Relaxed crystal structures

AgF2 (C2/c), relaxed in r2SCAN:
{"group": "C2/c", "cell": {"a": 5.853, "b": 5.853, "c": 5.771, "beta": 110.67}, "sites": [["Ag", "4e", 0, 0.1677, 0.25], ["F", "8f", 0.2373, 0.0868, 0.7238]]}

AgCuF3 (I4/mcm), relaxed in r2SCAN:
{"group": "I4/mcm", "cell": {"a": 5.496, "c": 8.007}, "sites": [["Ag", "4b", 0, 0.5, 0.25], ["Cu", "4c", 0, 0, 0], ["F", "4a", 0, 0, 0.25], ["F", "8h", 0.1908, 0.6908, 0]]}

Ag3Cu2F7 (Cmmm), relaxed in r2SCAN:
{"group": "Cmmm", "cell": {"a": 17.346, "b": 4.649, "c": 3.771}, "sites": [["Ag", "2c", 0.5, 0, 0.5], ["Ag", "4h", 0.3032, 0, 0.5], ["Cu", "4g", 0.1085, 0, 0], ["F", "2a", 0, 0, 0], ["F", "4g", 0.2159, 0, 0], ["F", "4h", 0.1085, 0, 0.5], ["F", "4g", 0.3999, 0, 0]]}

Ag3CuF5 (P4/mbm), relaxed in r2SCAN:
{"group": "P4/mbm", "cell": {"a": 5.148, "c": 9.224}, "sites": [["Cu", "2a", 0, 0, 0], ["Ag", "4f", 0, 0.5, 0.2455], ["Ag", "2b", 0, 0, 0.5], ["F", "4g", 0.18, 0.68, 0], ["F", "4e", 0, 0, 0.245], ["F", "2c", 0, 0.5, 0.5]]}

Ag2CuF4 (Cmce), relaxed in r2SCAN:
{"group": "Cmce", "cell": {"a": 13.694, "b": 5.176, "c": 5.176}, "sites": [["Cu", "4a", 0, 0, 0], ["Ag", "8d", 0.3356, 0, 0], ["F", "8d", 0.1636, 0, 0], ["F", "8f", 0, 0.1811, 0.3189]]}
